Relaxed surfaces of MnCoB2 (P-1)

Miller indices refer to the conventional cell with roughly a = 4.0 Å, b = 4.2 Å, c = 8.3 Å, alpha = 90.8°, beta = 75.2°, gamma = 75.2°. A slab's termination, or an adsorbate's site, needn't be the most stable one. Unless it was free, the lattice is the bulk crystal's, which may come from another functional.

A (001) slab (16 B, 8 Co and 8 Mn atoms), relaxed in r2SCAN:
32
Lattice="4.0022 0 0 1.0592 4.0151 0 0 0 29.0247" pbc="T T F"
B 3.16 0.464 7.215
Co 3.264 2.554 7.442
B 1.249 3.094 7.67
Co 1.223 0.916 7.772
B 4.339 2.292 9.116
Mn 3.25 0.418 9.327
Mn 2.31 2.845 9.71
B 1.255 0.964 9.876
B 0.314 0.149 11.166
Mn 4.312 2.289 11.314
Mn 2.318 0.689 11.751
B 2.306 2.832 11.899
B 1.329 2.013 13.207
Co 0.32 0.147 13.288
Co 3.312 2.528 13.714
B 2.333 0.646 13.902
B 2.391 3.766 15.123
Co 1.411 1.884 15.31
Co 3.344 0.25 15.736
B 3.394 2.399 15.818
B 2.417 1.58 17.126
Mn 2.405 3.724 17.274
Mn 4.414 2.123 17.71
B 3.351 0.248 17.859
B 3.469 3.448 19.149
Mn 2.414 1.567 19.315
Mn 1.474 3.994 19.698
B 4.386 2.121 19.909
Co 3.501 3.496 21.253
B 3.475 1.319 21.355
Co 1.46 1.858 21.582
B 1.563 3.948 21.809

A (010) slab (48 B, 24 Co and 24 Mn atoms), relaxed in r2SCAN with the first 32 atoms held:
96
Lattice="4.0022 0 0 -0.2415 16.0285 0 0 0 25.0618" pbc="T T F"
B 1.117 2.076 11.139
B 2.997 10.09 11.139
B 0.026 6.012 11.225
B 1.907 14.026 11.225
Co 0.105 3.906 11.284
Mn 3.01 7.923 11.328
Co 1.986 11.921 11.284
Mn 0.888 15.937 11.328
Mn 3.108 1.542 11.735
Mn 0.986 9.556 11.735
B 2.089 3.452 11.839
Co 2.01 5.558 11.78
B -0.033 11.466 11.839
Co -0.112 13.572 11.78
B 0.998 7.388 11.925
B 2.879 15.403 11.925
B 1.084 4.266 13.139
B 2.964 12.28 13.139
B 2.178 0.232 13.182
B 0.057 8.246 13.182
Mn 1.104 2.117 13.291
Mn 2.984 10.132 13.291
Co 0.08 6.125 13.373
Co 1.96 14.139 13.373
Co 3.094 3.702 13.689
Co 0.972 11.716 13.689
Mn 2.07 7.709 13.771
Mn -0.051 15.724 13.771
B 3.118 1.58 13.88
B 2.091 5.561 13.923
B 0.996 9.595 13.88
B -0.031 13.575 13.923
B 0.036 1.763 7.168
Mn 1.949 7.611 7.216
B 1.916 9.777 7.168
Mn -0.172 15.625 7.216
B 2.989 5.624 7.328
B 0.868 13.638 7.328
Co 3.059 3.586 7.436
Co 0.937 11.6 7.436
Mn 2.064 1.244 7.733
B 1.04 3.112 7.696
Mn -0.058 9.259 7.733
B 2.92 11.126 7.696
B -0.066 7.021 7.761
B 1.814 15.035 7.761
Co 1.014 5.21 7.901
Co 2.895 13.224 7.901
B 0.036 3.903 9.143
B 3.019 7.89 9.124
B 1.916 11.917 9.143
B 0.897 15.904 9.124
Mn 0.052 1.754 9.315
Mn 1.932 9.768 9.315
Co 3.031 5.799 9.407
Co 0.909 13.813 9.407
Co 2.018 3.35 9.678
Mn 1.013 7.359 9.75
Co -0.103 11.365 9.678
Mn 2.893 15.373 9.75
B 2.057 1.213 9.877
B 1.031 5.213 9.935
B -0.065 9.227 9.877
B 2.912 13.227 9.935
B 2.176 2.434 15.144
B 0.054 10.449 15.144
B 1.083 6.374 15.228
B 2.963 14.389 15.228
Mn 2.178 0.28 15.346
Co 1.167 4.259 15.256
Mn 0.056 8.294 15.346
Co 3.047 12.273 15.256
Mn 0.17 1.889 15.722
Co 3.061 5.925 15.729
Mn 2.051 9.903 15.722
Co 0.939 13.939 15.729
B 3.124 3.81 15.849
B 1.002 11.824 15.849
B 2.034 7.754 15.96
B -0.088 15.768 15.96
B 3.261 0.601 17.298
Mn 2.16 2.457 17.32
B 2.124 4.608 17.275
Co 1.135 6.426 17.292
B 1.139 8.615 17.298
Mn 0.038 10.471 17.32
B 0.002 12.622 17.275
Co 3.015 14.44 17.292
Co 0.132 4.062 17.532
Co 2.012 12.077 17.532
B 3.218 5.861 17.811
B 1.096 13.875 17.811
Mn 1.251 0.003 17.893
B 0.179 2.009 17.854
Mn 3.132 8.018 17.893
B 2.059 10.024 17.854
